Relaxed structures from a DFT study of interstitial Co in GeSi3 (P-4m2)

They can include metastable forms and reference structures, such as a clean host or a free molecule. Learned potentials proposed many of the starting structures, and made any amorphous part.

A periodic cell (CoGe12Si36, charge +3, atomic moments summing to 3 μB), relaxed in r2SCAN:
49
Lattice="-3.8855 -7.7711 -5.4926 3.8855 -7.7711 5.4926 -7.7711 3.8855 5.4926" pbc="T T T"
Co -3.924 -7.775 -2.788
Si -5.825 -5.825 -2.736
Si -1.965 -11.666 -1.41
Si -1.926 -7.769 -1.365
Si -5.801 -3.881 -1.391
Si -1.967 -3.882 -1.409
Si -5.856 -7.767 -1.339
Ge -3.887 -7.774 0.05
Ge -7.754 -3.884 -0.013
Ge -3.879 -3.871 0.014
Si 0.01 -13.562 1.36
Si -3.877 -9.741 1.417
Si 0 -9.717 1.419
Si -7.759 -5.804 1.409
Si -3.881 -5.805 1.416
Si -0.006 -5.836 1.414
Si -7.759 -1.954 1.395
Si 0.003 -1.981 1.356
Si -3.88 -1.916 1.4
Si -5.829 -9.716 2.742
Si -1.939 -9.71 2.748
Si -9.718 -5.832 2.738
Si -5.827 -5.832 2.747
Si -1.944 -5.835 2.748
Si -9.708 -1.947 2.736
Si -5.827 -1.947 2.742
Si -1.948 -1.941 2.756
Si -5.797 -11.66 4.086
Si -5.81 -7.779 4.087
Si -1.951 -7.774 4.099
Si 1.922 -7.776 4.083
Si -5.811 -3.884 4.084
Si -1.924 -3.889 4.1
Si -5.826 0.007 4.069
Ge -7.779 -7.724 5.442
Ge -7.782 -0.054 5.445
Ge -3.89 -7.774 5.497
Ge -0.01 -7.766 5.479
Ge -7.728 -3.895 5.496
Ge -3.88 -3.892 5.481
Ge 0.001 -3.899 5.5
Ge -3.948 0 5.53
Si -3.876 -5.831 6.89
Si 0.013 -5.848 6.896
Si -3.876 -1.963 6.9
Si -5.819 -5.828 8.223
Si -1.94 -5.822 8.227
Si -5.831 -1.947 8.224
Ge -3.884 -3.885 10.929

A periodic cell (CoGe12Si36, charge +3, atomic moments summing to 1.9 μB), relaxed in r2SCAN:
49
Lattice="-3.8855 -7.7711 -5.4926 3.8855 -7.7711 5.4926 -7.7711 3.8855 5.4926" pbc="T T T"
Si -5.849 -5.832 -2.74
Si -1.939 -5.83 -2.741
Si -1.951 -11.664 -1.4
Si -5.827 -7.78 -1.387
Si -1.944 -7.787 -1.394
Si -5.815 -3.875 -1.404
Si -1.944 -3.874 -1.399
Ge -0.012 -11.627 -0.014
Ge -3.886 -7.773 -0.013
Ge -7.751 -3.91 -0.015
Ge -3.881 -3.886 -0.016
Ge -0.018 -0.029 -0.01
Si -0.021 -13.602 1.43
Si -3.879 -9.714 1.425
Si 0.006 -9.703 1.424
Si -7.784 -5.839 1.422
Si -3.872 -5.832 1.407
Si -0.007 -5.829 1.416
Si 0.001 -1.957 1.432
Si -7.75 -1.947 1.435
Si -3.875 -1.948 1.41
Si -5.825 -9.713 2.743
Si -1.937 -9.712 2.734
Si 1.941 -9.706 2.745
Si -9.712 -5.835 2.745
Si -5.819 -5.786 2.704
Si -1.942 -5.826 2.742
Si 1.933 -5.824 2.735
Si -5.799 -1.945 2.749
Si -1.944 -1.945 2.744
Si -5.829 -11.705 4.085
Si -1.932 -7.78 4.086
Si 1.933 -7.759 4.087
Si -5.824 -7.719 4.081
Si -5.827 -3.885 4.12
Si -1.941 -3.886 4.102
Si -5.831 -0.005 4.118
Co -5.843 -9.695 5.454
Ge -3.864 -7.752 5.482
Ge 0.001 -7.777 5.481
Ge -7.774 -3.878 5.48
Ge -3.874 -3.88 5.486
Ge -0.001 -3.879 5.481
Ge -7.777 -0.003 5.482
Ge -3.879 -0.003 5.485
Si -3.899 -5.82 6.916
Si 0.003 -5.827 6.891
Si -3.895 -1.943 6.922
Si -1.937 -5.865 8.204

A periodic cell (CoGe12Si36, charge +1, atomic moments summing to 1.9 μB), relaxed in r2SCAN:
49
Lattice="-3.8855 -7.7711 -5.4926 3.8855 -7.7711 5.4926 -7.7711 3.8855 5.4926" pbc="T T T"
Si -1.944 -9.72 -2.739
Si -5.859 -5.832 -2.716
Si -1.942 -5.83 -2.739
Si -1.953 -11.664 -1.409
Si -5.827 -7.782 -1.396
Si -1.944 -7.784 -1.409
Si -5.818 -3.872 -1.412
Si -1.946 -3.873 -1.415
Ge -3.889 -11.654 0.007
Ge -0.013 -11.638 0.002
Ge -7.767 -7.773 0.01
Ge -3.884 -7.771 0.004
Ge -7.756 -3.903 0.003
Ge -3.882 -3.89 0
Ge -0.009 -3.885 -0.001
Ge -0.021 -0.016 0.007
Si -0.04 -13.599 1.421
Si -3.873 -9.713 1.4
Si 0.009 -9.7 1.401
Si -7.783 -5.838 1.411
Si -3.875 -5.831 1.394
Si -0.005 -5.826 1.395
Si 0.003 -1.954 1.411
Si -7.734 -1.945 1.423
Si -3.873 -1.947 1.389
Si -5.825 -9.715 2.743
Si -1.935 -9.714 2.739
Si -5.822 -5.8 2.727
Si -1.941 -5.825 2.748
Si 1.934 -5.824 2.743
Si -1.944 -1.943 2.749
Si 1.94 -9.705 2.75
Si -5.791 -1.945 2.766
Si -5.83 -11.685 4.067
Si -1.931 -7.777 4.069
Si 1.931 -7.758 4.077
Si -5.827 -7.74 4.064
Si -5.822 -3.886 4.101
Si -1.938 -3.886 4.086
Si -5.828 -0.003 4.103
Co -5.821 -9.715 5.522
Ge -3.865 -7.76 5.491
Ge -0.004 -7.772 5.499
Ge -7.772 -3.877 5.488
Ge -3.873 -3.884 5.498
Si -3.895 -5.823 6.9
Si 0 -5.827 6.884
Si -3.897 -1.945 6.9
Si -1.941 -5.857 8.227

A periodic cell (CoGe12Si36, charge -1), relaxed in r2SCAN:
49
Lattice="-3.8855 -7.7711 -5.4926 3.8855 -7.7711 5.4926 -7.7711 3.8855 5.4926" pbc="T T T"
Si -5.827 -5.82 -2.74
Si -1.953 -11.659 -1.402
Si -5.815 -7.772 -1.413
Si -1.978 -7.777 -1.432
Si -5.865 -3.887 -1.382
Si -1.96 -3.878 -1.376
Ge -3.891 -11.655 0.009
Ge -0.003 -11.709 0.014
Ge -3.88 -7.768 0.012
Ge -0.039 -7.77 -0.011
Ge -7.826 -3.897 0.049
Ge -3.905 -3.887 0.024
Ge 0.005 -3.824 0.025
Si 0 -13.655 1.414
Si -3.891 -9.71 1.408
Si -0.018 -9.737 1.379
Si -7.743 -5.863 1.42
Si -3.874 -5.833 1.418
Si -0.001 -5.807 1.379
Si -7.769 -1.937 1.426
Si -3.877 -1.946 1.421
Si 0.017 -1.885 1.423
Co -10.234 -3.854 1.76
Si -5.831 -9.717 2.745
Si 1.91 -9.742 2.732
Si -1.924 -5.815 2.749
Si 1.924 -5.813 2.731
Si -1.924 -1.946 2.747
Si -1.947 -9.722 2.754
Si -9.654 -5.858 2.767
Si -5.805 -5.829 2.758
Si -9.679 -1.899 2.788
Si -5.818 -1.944 2.759
Si 1.871 -7.78 4.036
Si -5.854 -11.665 4.067
Si -5.841 -7.777 4.083
Si -1.95 -7.767 4.077
Si -5.846 -3.889 4.097
Si -1.953 -3.88 4.094
Si -5.831 -0.001 4.09
Ge 3.808 -7.776 5.392
Ge -3.892 -7.786 5.487
Ge -0.021 -7.779 5.509
Ge -3.9 -3.9 5.505
Ge -3.871 -0.011 5.483
Si -3.902 -5.848 6.898
Si -0.001 -5.828 6.897
Si -3.892 -1.952 6.893
Si -1.947 -5.839 8.232

A periodic cell (CoGe12Si36, charge -1, atomic moments summing to 1.4 μB), relaxed in r2SCAN:
49
Lattice="-3.8855 -7.7711 -5.4926 3.8855 -7.7711 5.4926 -7.7711 3.8855 5.4926" pbc="T T T"
Si -1.943 -9.714 -2.745
Si -5.86 -5.834 -2.724
Si -1.932 -11.667 -1.43
Si -5.841 -7.784 -1.397
Si -1.938 -7.752 -1.429
Si -5.827 -3.871 -1.428
Si -1.944 -3.899 -1.427
Ge -0.004 -11.664 0.002
Ge -7.781 -7.764 0.017
Ge -3.875 -7.761 -0.011
Ge -7.749 -3.884 0.015
Ge -3.881 -3.888 -0.015
Ge -0.008 -3.886 -0.003
Ge -0.015 -0.006 0.008
Si -0.059 -13.603 1.426
Si -3.896 -9.716 1.367
Si 0.001 -9.714 1.389
Si -7.763 -5.829 1.418
Si -3.882 -5.823 1.39
Si 0.004 -5.832 1.386
Si -0.003 -1.952 1.4
Si -7.72 -1.943 1.429
Si -3.882 -1.943 1.387
Si -5.825 -9.711 2.733
Si -1.954 -9.716 2.722
Si 1.939 -9.72 2.746
Si -1.939 -5.83 2.742
Si -9.718 -1.942 2.714
Si -5.81 -5.82 2.763
Si -5.795 -1.934 2.776
Si -1.949 -1.946 2.751
Si -5.822 -11.612 4.094
Si -5.824 -7.797 4.07
Si -1.945 -7.779 4.064
Si 1.937 -7.773 4.067
Si -5.816 -3.887 4.079
Si -1.941 -3.889 4.08
Si -5.826 0.014 4.091
Ge -3.871 -7.772 5.497
Ge -0.006 -7.767 5.491
Ge -7.766 -3.881 5.481
Ge -3.88 -3.904 5.496
Ge 0.011 -3.895 5.484
Co -5.832 -9.686 5.738
Si -3.883 -5.84 6.9
Si -0.019 -5.829 6.892
Si -3.88 -1.946 6.878
Si -5.82 -1.947 8.225
Si -1.95 -5.822 8.263

A periodic cell (CoGe12Si36, charge -3), relaxed in r2SCAN:
49
Lattice="-3.8855 -7.7711 -5.4926 3.8855 -7.7711 5.4926 -7.7711 3.8855 5.4926" pbc="T T T"
Si -5.795 -5.877 -2.752
Si -1.982 -5.833 -2.725
Co -3.878 -7.242 -2.425
Si -5.846 -7.861 -1.455
Si -1.917 -11.693 -1.422
Si -1.914 -7.815 -1.42
Si -5.85 -3.934 -1.434
Si -1.902 -3.903 -1.407
Ge -7.746 -7.781 -0.007
Ge -3.89 -7.784 0
Ge -0.022 -7.718 0.035
Ge -7.791 -3.904 -0.003
Ge -3.885 -3.93 -0.025
Ge 0.017 -3.713 0.085
Si -0.003 -13.614 1.315
Si -3.881 -9.73 1.36
Si 0 -9.687 1.39
Si -7.771 -5.852 1.394
Si -3.891 -5.862 1.408
Si -0.006 -5.758 1.387
Si -7.829 -1.972 1.422
Si -3.916 -2.007 1.393
Si -0.003 -1.645 1.575
Si -5.805 -9.72 2.714
Si -1.947 -9.743 2.737
Si -1.939 -5.874 2.746
Si -5.823 -5.827 2.74
Si 1.932 -5.846 2.741
Si -5.851 -1.937 2.746
Si -9.672 -5.855 2.778
Si -1.994 -2.025 2.756
Si -5.818 -11.683 4.005
Si 1.931 -7.808 4.018
Si -5.801 -7.78 4.054
Si -1.919 -7.816 4.07
Si -5.859 -3.883 4.091
Si -1.965 -3.946 4.07
Si -5.841 -0.002 4.092
Ge -3.864 -7.804 5.493
Ge 0.029 -7.826 5.488
Ge -7.738 -7.746 5.494
Ge -3.899 -3.906 5.501
Ge 0.007 -3.932 5.475
Si -3.889 -5.853 6.892
Si 0.041 -5.886 6.88
Si -3.895 -1.957 6.897
Si -5.833 -5.878 8.224
Si -1.912 -5.871 8.201
Ge -3.874 -3.847 10.869

A periodic cell (CoGe12Si36, charge -2, atomic moments summing to 0.3 μB), relaxed in r2SCAN:
49
Lattice="-3.8855 -7.7711 -5.4926 3.8855 -7.7711 5.4926 -7.7711 3.8855 5.4926" pbc="T T T"
Si -5.789 -5.867 -2.747
Si -1.979 -5.847 -2.727
Co -3.88 -7.259 -2.435
Si -1.93 -11.685 -1.419
Si -5.853 -7.84 -1.432
Si -1.917 -7.814 -1.407
Si -5.843 -3.922 -1.429
Si -1.931 -3.902 -1.414
Ge -7.76 -7.777 0.001
Ge -3.888 -7.777 0.01
Ge -0.006 -7.732 0.025
Ge -7.779 -3.897 -0.001
Ge -3.893 -3.911 -0.016
Ge 0.001 -3.786 0.037
Si -0.001 -13.603 1.317
Si -3.882 -9.732 1.369
Si 0 -9.697 1.394
Si -7.772 -5.842 1.395
Si -3.889 -5.844 1.404
Si 0 -5.778 1.395
Si -7.82 -1.968 1.419
Si -3.904 -1.981 1.39
Si -0.001 -1.792 1.476
Si -5.811 -9.729 2.724
Si -1.947 -9.737 2.739
Si -1.94 -5.857 2.746
Si -5.824 -5.826 2.74
Si 1.941 -5.846 2.743
Si -5.845 -1.948 2.746
Si -9.689 -5.848 2.766
Si -1.973 -1.992 2.75
Si -5.814 -11.683 4.034
Si 1.933 -7.804 4.039
Si -5.81 -7.78 4.058
Si -1.931 -7.804 4.072
Si -5.841 -3.888 4.091
Si -1.949 -3.924 4.073
Si -5.837 -0.005 4.086
Ge -3.875 -7.801 5.492
Ge 0.016 -7.806 5.484
Ge -7.749 -7.747 5.484
Ge -3.888 -3.903 5.496
Ge 0.008 -3.924 5.483
Si -3.885 -5.853 6.888
Si 0.042 -5.873 6.888
Si -3.888 -1.957 6.892
Si -5.832 -5.864 8.226
Si -1.917 -5.86 8.209
Ge -3.878 -3.858 10.904

A periodic cell (CoGe12Si36, atomic moments summing to 1.2 μB), relaxed in r2SCAN:
49
Lattice="-3.8855 -7.7711 -5.4926 3.8855 -7.7711 5.4926 -7.7711 3.8855 5.4926" pbc="T T T"
Ge -3.884 -7.774 -5.483
Si -1.94 -9.711 -2.724
Si -5.851 -5.832 -2.742
Si -1.937 -11.67 -1.41
Si -5.825 -7.772 -1.401
Si -1.943 -7.756 -1.414
Si -5.825 -3.877 -1.421
Si -1.945 -3.897 -1.414
Ge -3.882 -11.656 0.004
Ge 0.004 -11.655 0.006
Ge -7.77 -7.767 0.009
Ge -3.878 -7.776 0.004
Ge -7.765 -3.893 -0.002
Ge -3.886 -3.887 -0.001
Ge -0.005 -3.88 0.002
Si -0.027 -13.6 1.417
Si -3.893 -9.716 1.402
Si 0.018 -9.711 1.4
Si -7.784 -5.829 1.415
Si -3.893 -5.833 1.399
Si -0.004 -5.827 1.399
Si -7.754 -1.95 1.416
Si -3.876 -1.945 1.395
Si 0.013 -1.943 1.417
Si -1.938 -9.719 2.723
Si -1.949 -5.829 2.744
Si -9.716 -1.942 2.72
Si -1.94 -1.942 2.75
Si -5.82 -9.705 2.772
Si 1.939 -9.713 2.766
Si -5.831 -5.814 2.752
Si -5.811 -1.936 2.756
Si -5.825 -11.656 4.069
Si -5.825 -7.759 4.065
Si -1.94 -7.785 4.065
Si 1.947 -7.756 4.082
Si -5.821 -3.88 4.092
Si -1.938 -3.891 4.083
Si -5.828 0.006 4.093
Co -5.821 -9.712 5.538
Ge -3.875 -7.783 5.49
Ge -0.004 -7.772 5.498
Ge -7.77 -3.881 5.489
Ge -3.879 -3.893 5.499
Si -3.904 -5.84 6.901
Si -0.019 -5.826 6.89
Si -3.869 -1.948 6.9
Si -1.959 -5.83 8.242
Si -5.824 -1.941 8.225

A periodic cell (CoGe12Si36, atomic moments summing to 2.2 μB), relaxed in r2SCAN:
49
Lattice="-3.8855 -7.7711 -5.4926 3.8855 -7.7711 5.4926 -7.7711 3.8855 5.4926" pbc="T T T"
Si -1.946 -9.717 -2.742
Si -5.849 -5.834 -2.715
Si -1.942 -5.832 -2.742
Si -1.95 -11.661 -1.415
Si -5.834 -7.785 -1.389
Si -1.941 -7.775 -1.409
Si -5.824 -3.87 -1.419
Si -1.942 -3.878 -1.419
Ge -0.008 -11.638 0.001
Ge -7.774 -7.769 0.021
Ge -3.882 -7.766 0.007
Ge -7.759 -3.903 0.006
Ge -3.88 -3.888 -0.011
Ge -0.015 -0.028 0.004
Si -0.034 -13.602 1.41
Si -3.894 -9.715 1.396
Si 0.002 -9.697 1.4
Si -7.772 -5.831 1.417
Si -3.873 -5.82 1.388
Si -0.001 -5.828 1.395
Si -0.006 -1.963 1.407
Si -7.74 -1.945 1.416
Si -3.883 -1.946 1.391
Si -1.949 -9.711 2.736
Si -5.81 -5.785 2.736
Si -1.94 -5.827 2.748
Si 1.941 -5.826 2.746
Si -5.829 -9.716 2.766
Si -5.801 -1.941 2.771
Si -1.951 -1.944 2.757
Si -5.827 -11.683 4.066
Si -1.936 -7.774 4.071
Si 1.933 -7.769 4.075
Si -5.827 -7.743 4.064
Si -5.82 -3.88 4.09
Si -1.945 -3.887 4.09
Si -5.821 -0.003 4.094
Co -5.823 -9.713 5.529
Ge -3.869 -7.751 5.494
Ge -0.003 -7.772 5.495
Ge -7.766 -3.872 5.488
Ge -3.88 -3.888 5.504
Ge -0.003 -3.887 5.5
Ge -7.772 -0.007 5.489
Si -3.885 -5.825 6.897
Si 0.004 -5.832 6.887
Si -3.887 -1.942 6.902
Si -1.936 -5.869 8.232
Si -5.827 -5.822 8.238

A periodic cell (CoGe12Si36, charge +2, atomic moments summing to 2.4 μB), relaxed in r2SCAN:
49
Lattice="-3.8855 -7.7711 -5.4926 3.8855 -7.7711 5.4926 -7.7711 3.8855 5.4926" pbc="T T T"
Co -3.904 -7.77 -2.776
Si -5.822 -5.825 -2.748
Si -1.965 -11.66 -1.404
Si -5.857 -7.771 -1.357
Si -1.917 -7.772 -1.365
Si -5.809 -3.883 -1.395
Si -1.962 -3.888 -1.408
Ge -3.878 -7.771 0.039
Ge -7.756 -3.888 -0.016
Ge -3.88 -3.874 0.006
Si -0.001 -13.556 1.363
Si -3.884 -9.736 1.413
Si 0.001 -9.716 1.421
Si -7.768 -5.811 1.405
Si -3.886 -5.807 1.411
Si -0.005 -5.833 1.422
Si -7.765 -1.958 1.393
Si -0.004 -1.991 1.365
Si -3.885 -1.927 1.399
Si -5.828 -9.715 2.741
Si -1.941 -9.711 2.746
Si -9.718 -5.831 2.737
Si -5.828 -5.826 2.742
Si -9.712 -1.949 2.734
Si -5.826 -1.948 2.739
Si -1.941 -1.946 2.748
Si -1.946 -5.829 2.75
Si -5.807 -11.659 4.087
Si -5.812 -7.773 4.083
Si -1.951 -7.773 4.099
Si 1.921 -7.775 4.089
Si -5.812 -3.886 4.085
Si -1.931 -3.888 4.104
Si -5.823 -0.001 4.071
Ge -7.769 -7.726 5.442
Ge -7.771 -0.049 5.446
Ge -3.889 -7.774 5.496
Ge -0.009 -7.77 5.484
Ge -7.728 -3.889 5.503
Ge -3.88 -3.886 5.486
Ge 0.004 -3.897 5.5
Ge -3.924 0 5.518
Si -3.879 -5.827 6.893
Si 0.004 -5.842 6.896
Si -3.884 -1.956 6.905
Si -5.818 -5.831 8.228
Si -1.939 -5.828 8.229
Si -5.826 -1.944 8.234
Ge -3.884 -3.89 10.94

A periodic cell (CoGe12Si36, charge +2, atomic moments summing to 1.3 μB), relaxed in r2SCAN:
49
Lattice="-3.8855 -7.7711 -5.4926 3.8855 -7.7711 5.4926 -7.7711 3.8855 5.4926" pbc="T T T"
Si -1.952 -9.715 -2.759
Co -3.909 -7.769 -2.767
Si -5.815 -5.827 -2.75
Si -1.966 -11.66 -1.403
Si -5.858 -7.77 -1.35
Si -1.919 -7.773 -1.366
Si -5.805 -3.882 -1.394
Si -1.962 -3.888 -1.408
Ge -3.879 -11.668 0.013
Ge -3.876 -7.772 0.042
Ge -7.754 -3.891 -0.021
Ge -3.877 -3.875 0.006
Si 0 -13.558 1.36
Si -3.883 -9.737 1.418
Si 0 -9.716 1.416
Si -7.77 -5.809 1.406
Si -3.885 -5.807 1.414
Si -0.007 -5.835 1.419
Si -7.764 -1.958 1.392
Si -0.007 -1.985 1.364
Si -3.882 -1.925 1.402
Si -5.829 -9.715 2.743
Si -1.939 -9.711 2.745
Si -5.829 -5.824 2.742
Si -1.945 -5.828 2.75
Si -9.714 -1.952 2.728
Si -5.825 -1.947 2.738
Si -1.938 -1.942 2.749
Si -5.807 -11.659 4.086
Si -5.817 -7.772 4.08
Si -1.952 -7.773 4.1
Si 1.924 -7.776 4.086
Si -5.808 -3.885 4.085
Si -1.926 -3.888 4.107
Si -5.829 -0.001 4.074
Ge -7.771 -7.727 5.444
Ge -3.893 -7.774 5.492
Ge -0.006 -7.768 5.48
Ge -7.73 -3.888 5.496
Ge -3.876 -3.884 5.486
Ge -7.775 -0.049 5.45
Ge -3.928 -0.001 5.518
Si -3.876 -5.83 6.892
Si 0.007 -5.845 6.901
Si -3.886 -1.956 6.906
Si -5.817 -5.83 8.224
Si -1.938 -5.828 8.231
Si -5.83 -1.943 8.232
Ge -3.883 -3.892 10.939

A periodic cell (CoGe12Si36, charge +1, atomic moments summing to 1.9 μB), relaxed in r2SCAN:
49
Lattice="-3.8855 -7.7711 -5.4926 3.8855 -7.7711 5.4926 -7.7711 3.8855 5.4926" pbc="T T T"
Si -5.809 -5.829 -2.752
Co -3.881 -7.732 -2.733
Si -1.955 -11.661 -1.421
Si -5.859 -7.771 -1.371
Si -1.898 -7.773 -1.382
Si -5.798 -3.881 -1.415
Si -1.952 -3.888 -1.426
Ge -3.872 -11.67 0.003
Ge -3.87 -7.771 0.029
Ge -7.747 -3.892 -0.025
Ge -3.871 -3.876 0
Si 0.007 -13.571 1.339
Si 0.001 -1.98 1.344
Si -3.873 -9.736 1.392
Si 0.011 -9.721 1.397
Si -7.763 -5.81 1.389
Si -3.878 -5.81 1.393
Si 0.002 -5.838 1.399
Si -7.757 -1.958 1.371
Si -3.877 -1.928 1.383
Si -5.818 -9.715 2.732
Si -1.931 -9.711 2.736
Si -9.716 -5.828 2.73
Si -5.821 -5.829 2.736
Si -1.939 -5.828 2.743
Si -9.705 -1.953 2.726
Si -5.821 -1.945 2.734
Si -1.932 -1.94 2.741
Si -5.797 -11.657 4.065
Si -5.807 -7.775 4.065
Si -1.939 -7.773 4.08
Si 1.933 -7.776 4.068
Si -5.801 -3.886 4.063
Si -1.92 -3.886 4.087
Si -5.822 0.001 4.059
Ge -7.762 -7.737 5.445
Ge -3.88 -7.776 5.485
Ge 0.004 -7.771 5.478
Ge -7.715 -3.892 5.499
Ge -3.871 -3.888 5.479
Ge -7.769 -0.046 5.453
Ge -3.923 -0.001 5.519
Si -3.866 -5.832 6.872
Si 0.017 -5.846 6.881
Si -3.876 -1.959 6.886
Si -5.808 -5.83 8.217
Si -1.928 -5.827 8.224
Si -5.822 -1.945 8.224
Ge -3.874 -3.9 10.933

A periodic cell (CoGe12Si36, atomic moments summing to 0.9 μB), relaxed in r2SCAN:
49
Lattice="-3.8855 -7.7711 -5.4926 3.8855 -7.7711 5.4926 -7.7711 3.8855 5.4926" pbc="T T T"
Si -1.97 -5.79 -2.776
Si -5.844 -5.808 -2.746
Si -1.927 -11.617 -1.392
Si -5.824 -7.76 -1.429
Si -5.823 -3.873 -1.383
Si -1.932 -3.9 -1.388
Si -1.905 -7.765 -1.334
Ge -0.006 -15.527 0.011
Ge -3.88 -11.642 0
Ge -3.891 -7.753 -0.01
Ge -7.768 -7.745 -0.027
Ge -7.804 -3.865 -0.041
Ge -3.875 -3.87 0.019
Ge 0.005 -3.886 0.008
Ge 0.024 -7.76 0.065
Si -0.025 -13.571 1.392
Si -3.88 -9.704 1.397
Si 0.014 -9.719 1.437
Si -7.733 -5.868 1.441
Si -3.857 -5.815 1.408
Si 0.028 -5.801 1.433
Si -7.739 -1.864 1.44
Si -3.877 -1.924 1.407
Si -0.016 -1.942 1.389
Co -8.588 -3.857 2.214
Si -5.832 -9.691 2.73
Si -9.732 -5.837 2.714
Si -1.941 -1.939 2.742
Si -1.942 -9.702 2.757
Si 1.952 -9.718 2.769
Si -5.79 -5.831 2.761
Si -1.922 -5.813 2.757
Si -5.802 -1.915 2.765
Si -5.86 -11.644 4.059
Si -5.829 -7.771 4.088
Si -1.931 -7.76 4.088
Si 1.948 -7.758 4.091
Si -5.847 -3.874 4.086
Si -1.943 -3.871 4.096
Si -5.832 0.027 4.09
Ge -3.887 -7.755 5.468
Ge 0.006 -7.755 5.498
Ge -7.764 -7.743 5.497
Ge -3.896 -3.867 5.492
Si -3.898 -5.821 6.889
Si -0.01 -5.812 6.893
Si -3.888 -1.914 6.888
Si -1.959 -5.821 8.222
Si -5.808 -1.911 8.261

A periodic cell (CoGe12Si36, atomic moments summing to 1.1 μB), relaxed in r2SCAN:
49
Lattice="-3.8855 -7.7711 -5.4926 3.8855 -7.7711 5.4926 -7.7711 3.8855 5.4926" pbc="T T T"
Si -5.82 -5.795 -2.801
Si -1.932 -11.654 -1.443
Si -5.819 -7.727 -1.448
Si -1.927 -7.743 -1.419
Si -5.825 -3.864 -1.443
Si -1.932 -3.846 -1.417
Ge -3.89 -11.624 -0.022
Ge -7.754 -7.736 -0.032
Ge -3.881 -7.736 -0.03
Ge -7.764 -3.857 -0.027
Ge -3.885 -3.853 -0.025
Co -1.883 -13.538 0.202
Si 0.069 -13.57 1.421
Si -3.877 -9.68 1.37
Si 0.002 -9.689 1.39
Si -7.768 -5.802 1.375
Si -3.879 -5.797 1.37
Si 0.007 -5.804 1.367
Si -7.748 -1.913 1.366
Si -3.868 -1.912 1.38
Si 0.009 -1.915 1.392
Si -5.825 -9.686 2.707
Si -1.945 -9.685 2.727
Si -9.7 -5.798 2.741
Si -5.822 -5.798 2.718
Si -1.934 -5.801 2.711
Si -9.661 -1.908 2.75
Si -5.816 -1.915 2.721
Si -1.932 -1.909 2.729
Si -5.823 -7.75 4.044
Si -1.937 -3.865 4.048
Si -5.822 -11.616 4.057
Si -1.941 -7.735 4.052
Si 1.952 -7.71 4.059
Si -5.822 -3.86 4.059
Si -5.823 0.021 4.069
Ge -7.75 -11.626 5.482
Ge -7.744 -7.748 5.48
Ge -3.886 -7.737 5.472
Ge -0.006 -7.739 5.476
Ge -7.759 -3.866 5.475
Ge -3.876 -3.861 5.463
Ge -7.764 0.035 5.479
Si -3.874 -1.911 6.846
Si -3.896 -5.794 6.868
Si -0.043 -5.797 6.891
Si -5.827 -5.791 8.232
Si -1.967 -5.803 8.236
Si -5.815 -1.911 8.193

A periodic cell (CoGe12Si36, charge -1), relaxed in r2SCAN:
49
Lattice="-3.8855 -7.7711 -5.4926 3.8855 -7.7711 5.4926 -7.7711 3.8855 5.4926" pbc="T T T"
Si -1.933 -9.704 -2.728
Si -5.844 -5.838 -2.729
Si -1.921 -5.821 -2.708
Si -1.949 -11.661 -1.421
Si -5.811 -7.769 -1.389
Si -1.927 -7.773 -1.392
Si -5.847 -3.913 -1.401
Si -1.902 -3.898 -1.37
Ge 0.004 -15.451 0.032
Ge -3.876 -11.663 0.009
Ge -7.759 -7.762 0.016
Ge -3.867 -7.788 0.021
Ge -7.758 -3.866 0.025
Ge -3.88 -3.857 0.045
Ge 0.017 -3.823 0.048
Si 0.015 -9.689 1.341
Si -3.832 -9.735 1.421
Si -7.758 -5.82 1.416
Si -3.876 -5.828 1.392
Si 0.006 -5.788 1.428
Si -7.761 -1.929 1.422
Si -3.881 -1.919 1.43
Si 0.007 -1.868 1.425
Si 0.008 -13.501 1.452
Si -5.797 -9.711 2.739
Si -1.893 -9.707 2.769
Si 1.922 -9.703 2.793
Si -5.807 -5.825 2.752
Si -1.947 -5.817 2.764
Si 1.949 -5.829 2.758
Si -5.819 -1.915 2.769
Si -1.937 -1.93 2.773
Co 0.034 -11.084 3.115
Si -5.826 -11.634 4.105
Si -5.801 -7.774 4.078
Si -1.946 -7.768 4.089
Si 1.954 -7.756 4.104
Si -5.81 -3.872 4.09
Si -1.94 -3.88 4.098
Si -5.825 0.025 4.108
Ge -3.876 -7.758 5.516
Ge -0.004 -7.767 5.497
Ge -7.763 -7.73 5.456
Ge -3.879 -3.894 5.521
Ge -7.751 -3.834 5.508
Si -3.924 -5.834 6.935
Si -0.007 -5.833 6.903
Si -3.875 -1.94 6.906
Si -1.952 -5.807 8.259

A periodic cell (CoGe12Si36, charge -1), relaxed in r2SCAN:
49
Lattice="-3.8855 -7.7711 -5.4926 3.8855 -7.7711 5.4926 -7.7711 3.8855 5.4926" pbc="T T T"
Si -1.983 -5.879 -2.755
Si -5.842 -5.841 -2.741
Si -1.944 -11.666 -1.399
Si -5.829 -7.779 -1.4
Si -1.918 -7.765 -1.399
Si -5.853 -3.893 -1.409
Si -1.927 -3.904 -1.369
Ge 0.011 -11.673 0.027
Ge -3.872 -7.776 -0.004
Ge -7.798 -3.861 0.004
Ge -3.894 -3.902 -0.017
Ge 0.006 -3.891 0.043
Si -0.025 -13.637 1.402
Si -3.912 -9.724 1.397
Si -0.036 -9.709 1.399
Si -7.783 -5.826 1.381
Si -3.897 -5.835 1.399
Si 0.016 -5.841 1.421
Si -3.876 -1.97 1.408
Si 0.018 -1.952 1.44
Si -7.753 -1.937 1.409
Si -5.861 -9.727 2.728
Si -1.973 -9.721 2.744
Si -5.849 -5.834 2.734
Si -1.942 -5.833 2.748
Si 1.869 -9.706 2.773
Si -9.697 -5.824 2.769
Si 1.946 -5.848 2.767
Si -5.82 -1.957 2.752
Si -1.939 -1.954 2.764
Si -5.83 -11.659 4.074
Si -5.848 -7.779 4.061
Si -1.889 -7.777 4.08
Si 1.975 -7.8 4.093
Si -5.831 -3.9 4.081
Si -1.966 -3.901 4.104
Si -5.852 -0.006 4.08
Ge -3.857 -7.782 5.398
Ge 0.038 -7.786 5.515
Ge -7.763 -3.88 5.498
Ge -3.92 -3.948 5.511
Ge -0.011 -3.899 5.498
Ge -3.899 -0.016 5.489
Ge -7.757 3.851 5.501
Si -3.899 -5.862 6.934
Si -0.009 -5.835 6.904
Si -3.911 -1.977 6.874
Co -5.089 -7.793 7.454
Si -1.944 -5.827 8.239
